Relaxed crystal structures

FeBe5 (F-43m), no spin, relaxed in r2SCAN:
{"group": "F-43m", "cell": {"a": 5.785}, "sites": [["Fe", "4a", 0, 0, 0], ["Be", "4c", 0.25, 0.25, 0.25], ["Be", "16e", 0.6263, 0.6263, 0.6263]]}

CrCoBe4 (F-43m), relaxed in r2SCAN:
{"group": "F-43m", "cell": {"a": 5.946}, "sites": [["Co", "4a", 0, 0, 0], ["Cr", "4c", 0.25, 0.25, 0.25], ["Be", "16e", 0.6254, 0.6254, 0.6254]]}

CrMnBe4 (F-43m), relaxed in r2SCAN:
{"group": "F-43m", "cell": {"a": 6.036}, "sites": [["Mn", "4a", 0, 0, 0], ["Cr", "4c", 0.25, 0.25, 0.25], ["Be", "16e", 0.6261, 0.6261, 0.6261]]}

MnCoBe4 (F-43m), relaxed in r2SCAN:
{"group": "F-43m", "cell": {"a": 5.953}, "sites": [["Mn", "4a", 0, 0, 0], ["Co", "4c", 0.25, 0.25, 0.25], ["Be", "16e", 0.6246, 0.6246, 0.6246]]}

CoCuBe4 (F-43m), relaxed in r2SCAN:
{"group": "F-43m", "cell": {"a": 5.905}, "sites": [["Co", "4a", 0, 0, 0], ["Cu", "4c", 0.25, 0.25, 0.25], ["Be", "16e", 0.6254, 0.6254, 0.6254]]}

VCrBe4 (F-43m), relaxed in r2SCAN:
{"group": "F-43m", "cell": {"a": 6.121}, "sites": [["Cr", "4a", 0, 0, 0], ["V", "4c", 0.25, 0.25, 0.25], ["Be", "16e", 0.6251, 0.6251, 0.6251]]}
